Relaxed structures: Fm-3m CoSi2(111) on Pnma Co2Si(001)

6 cells of CoSi2(111) on 4 of Co2Si(001), with [10-1] along [010]; the film is strained by −1.6% and −2.5% in the plane and +1.8% along its normal. The learned potential PET-MAD placed the film on the substrate, for up to three pairs of terminations. DFT then relaxed up to 6 Å on each side of the interface, with the rest of the substrate held and the rest of the film rigid, and the same atoms of each slab alone.

The interface (88 Co and 80 Si atoms), relaxed in r2SCAN+rVV10:
168
Lattice="3.6593 0 0 0 19.1908 0 0 0 38.4" pbc="T T F"
Co 0.914 1.403 6.726
Co 0.914 6.2 6.726
Co 0.914 10.998 6.726
Co 0.914 15.796 6.726
Si 0.912 3.732 6.878
Si 0.912 8.529 6.878
Si 0.912 13.327 6.878
Si 0.912 18.125 6.878
Co 2.743 0.183 7.641
Co 2.743 4.981 7.641
Co 2.743 9.779 7.641
Co 2.743 14.577 7.641
Co 2.741 2.614 7.996
Co 2.741 7.412 7.996
Co 2.741 12.209 7.996
Co 2.741 17.007 7.996
Si 0.913 1.503 8.909
Si 0.913 6.301 8.909
Si 0.913 11.098 8.909
Si 0.913 15.896 8.909
Co 0.914 3.973 9.172
Co 0.914 8.771 9.172
Co 0.914 13.568 9.172
Co 0.914 18.366 9.172
Co 2.743 0.811 10.012
Co 2.743 5.609 10.012
Co 2.743 10.407 10.012
Co 2.743 15.204 10.012
Si 2.745 3.324 10.294
Si 2.745 8.122 10.294
Si 2.745 12.92 10.294
Si 2.745 17.717 10.294
Co 0.915 2.221 11.111
Co 0.915 7.018 11.111
Co 0.915 11.816 11.111
Co 0.915 16.614 11.111
Co 0.914 4.617 11.543
Co 0.914 9.415 11.543
Co 0.914 14.213 11.543
Co 0.914 19.01 11.543
Si 2.744 0.953 12.31
Si 2.744 5.751 12.31
Si 2.744 10.549 12.31
Si 2.744 15.346 12.31
Co 2.744 3.225 12.595
Co 2.744 8.023 12.595
Co 2.744 12.82 12.595
Co 2.744 17.618 12.595
Co 0.915 1.573 13.501
Co 0.915 6.37 13.501
Co 0.915 11.168 13.501
Co 0.915 15.966 13.501
Si 0.915 3.844 13.787
Si 0.915 8.642 13.787
Si 0.915 13.44 13.787
Si 0.915 18.238 13.787
Co 2.744 4.971 14.543
Co 2.744 9.8 14.549
Co 2.745 0.183 14.619
Co 2.745 14.617 14.563
Co 2.745 2.57 15.049
Co 2.745 7.395 14.985
Co 2.745 12.209 14.983
Co 2.745 17.008 15.049
Si 0.915 1.384 15.822
Si 0.915 6.232 15.758
Si 0.915 11.074 15.777
Si 0.915 15.9 15.822
Co 0.915 8.794 16.026
Co 0.916 13.596 16.023
Co 0.915 3.945 16.096
Co 0.915 18.317 16.237
Co 2.745 5.61 16.868
Co 2.745 10.466 16.917
Co 2.745 15.272 16.96
Co 2.745 0.797 17.075
Si 2.745 8.188 17.203
Si 2.745 12.931 17.224
Si 2.745 3.392 17.333
Si 2.745 17.785 17.589
Co 0.915 7.044 17.982
Co 0.915 2.218 18.11
Co 0.916 11.78 18.052
Co 0.917 14.138 18.344
Co 0.917 16.543 18.291
Co 0.915 9.479 18.372
Co 0.916 4.649 18.571
Co 0.902 19.001 18.884
Si 2.745 6.031 18.974
Si 2.745 1.558 19.222
Si 2.744 10.614 19.191
Si 2.747 15.151 19.17
Co 2.744 8.199 19.494
Co 2.747 12.788 19.586
Co 2.751 17.231 20.008
Si 0.917 3.148 20.33
Co 2.747 4.459 20.46
Si 0.918 13.518 20.466
Si 0.914 9.071 20.56
Si 0.92 16.123 20.732
Si 2.753 0.073 21.008
Si 2.747 6.601 21.244
Co 2.751 14.844 21.514
Co 2.747 2.232 21.561
Co 0.93 11.573 21.62
Co 0.922 18.142 21.621
Co 0.918 5.389 21.852
Co 2.743 8.736 21.903
Si 0.919 1.139 22.495
Si 2.751 17.019 22.538
Si 2.748 4.286 22.7
Si 0.916 7.508 22.713
Si 2.758 10.816 22.69
Si 0.923 13.815 22.714
Si 2.75 2.147 24.002
Si 2.752 14.964 24.002
Si 0.922 18.157 23.973
Si 0.92 5.363 24.135
Si 0.925 11.752 24.084
Si 2.749 8.619 24.173
Co 0.92 1.076 24.802
Co 2.751 17.079 24.804
Co 2.75 4.253 24.912
Co 0.92 7.498 24.93
Co 2.754 10.753 24.926
Co 0.922 13.906 24.87
Si 2.75 0.01 25.701
Si 0.92 3.174 25.735
Si 2.75 6.402 25.722
Si 0.923 9.64 25.736
Si 0.922 16.04 25.719
Si 2.752 12.856 25.752
Si 0.922 1.07 27.202
Si 2.751 4.269 27.202
Si 0.922 7.467 27.202
Si 2.751 10.666 27.202
Si 0.922 13.864 27.202
Si 2.751 17.063 27.202
Co 0.92 3.195 28.016
Co 2.749 6.393 28.016
Co 0.92 9.592 28.016
Co 2.749 12.79 28.016
Co 0.92 15.989 28.016
Co 2.749 19.187 28.016
Si 2.751 2.121 28.831
Si 0.921 5.32 28.831
Si 2.751 8.518 28.831
Si 0.921 11.717 28.831
Si 2.751 14.915 28.831
Si 0.921 18.114 28.831
Si 0.92 3.194 30.313
Si 2.75 6.393 30.313
Si 0.92 9.591 30.313
Si 2.75 12.789 30.313
Si 0.92 15.988 30.313
Si 2.75 19.186 30.313
Co 2.748 2.123 31.142
Co 0.919 5.321 31.142
Co 2.748 8.52 31.142
Co 0.919 11.718 31.142
Co 2.748 14.917 31.142
Co 0.919 18.115 31.142
Si 0.919 1.048 31.794
Si 2.749 4.246 31.794
Si 0.919 7.444 31.794
Si 2.749 10.643 31.794
Si 0.919 13.841 31.794
Si 2.749 17.04 31.794

The strained slab of Fm-3m CoSi2(111) alone (24 Co and 48 Si atoms), relaxed in r2SCAN+rVV10:
72
Lattice="3.6593 0 0 0 19.1908 0 0 0 24" pbc="T T F"
Si 2.755 0.057 6.608
Si 0.925 3.255 6.608
Si 2.755 6.454 6.608
Si 0.925 9.652 6.608
Si 2.755 12.851 6.608
Si 0.925 16.049 6.608
Co 2.755 2.178 7.316
Co 0.925 5.376 7.316
Co 2.755 8.574 7.316
Co 0.925 11.773 7.316
Co 2.755 14.971 7.316
Co 0.925 18.17 7.316
Si 0.925 1.103 8.139
Si 2.755 4.302 8.139
Si 0.925 7.5 8.139
Si 2.755 10.699 8.139
Si 0.925 13.897 8.139
Si 2.755 17.096 8.139
Si 2.755 2.165 9.614
Si 0.925 5.364 9.614
Si 2.755 8.562 9.614
Si 0.925 11.761 9.614
Si 2.755 14.959 9.614
Si 0.925 18.158 9.614
Co 0.925 1.093 10.442
Co 2.755 4.291 10.442
Co 0.925 7.489 10.442
Co 2.755 10.688 10.442
Co 0.925 13.886 10.442
Co 2.755 17.085 10.442
Si 2.755 0.022 11.26
Si 0.925 3.221 11.26
Si 2.755 6.419 11.26
Si 0.925 9.618 11.26
Si 2.755 12.816 11.26
Si 0.925 16.015 11.26
Si 0.926 1.075 12.741
Si 2.756 4.273 12.741
Si 0.926 7.472 12.741
Si 2.756 10.67 12.741
Si 0.926 13.869 12.741
Si 2.756 17.067 12.741
Co 2.754 0.001 13.555
Co 0.924 3.2 13.555
Co 2.754 6.398 13.555
Co 0.924 9.596 13.555
Co 2.754 12.795 13.555
Co 0.924 15.993 13.555
Si 2.756 2.126 14.369
Si 0.926 5.324 14.369
Si 2.756 8.523 14.369
Si 0.926 11.721 14.369
Si 2.756 14.919 14.369
Si 0.926 18.118 14.369
Si 2.754 0 15.852
Si 0.925 3.199 15.852
Si 2.754 6.397 15.852
Si 0.925 9.596 15.852
Si 2.754 12.794 15.852
Si 0.925 15.992 15.852
Co 2.753 2.127 16.681
Co 0.923 5.326 16.681
Co 2.753 8.524 16.681
Co 0.923 11.723 16.681
Co 2.753 14.921 16.681
Co 0.923 18.119 16.681
Si 0.924 1.052 17.333
Si 2.753 4.25 17.333
Si 0.924 7.449 17.333
Si 2.753 10.647 17.333
Si 0.924 13.846 17.333
Si 2.753 17.044 17.333
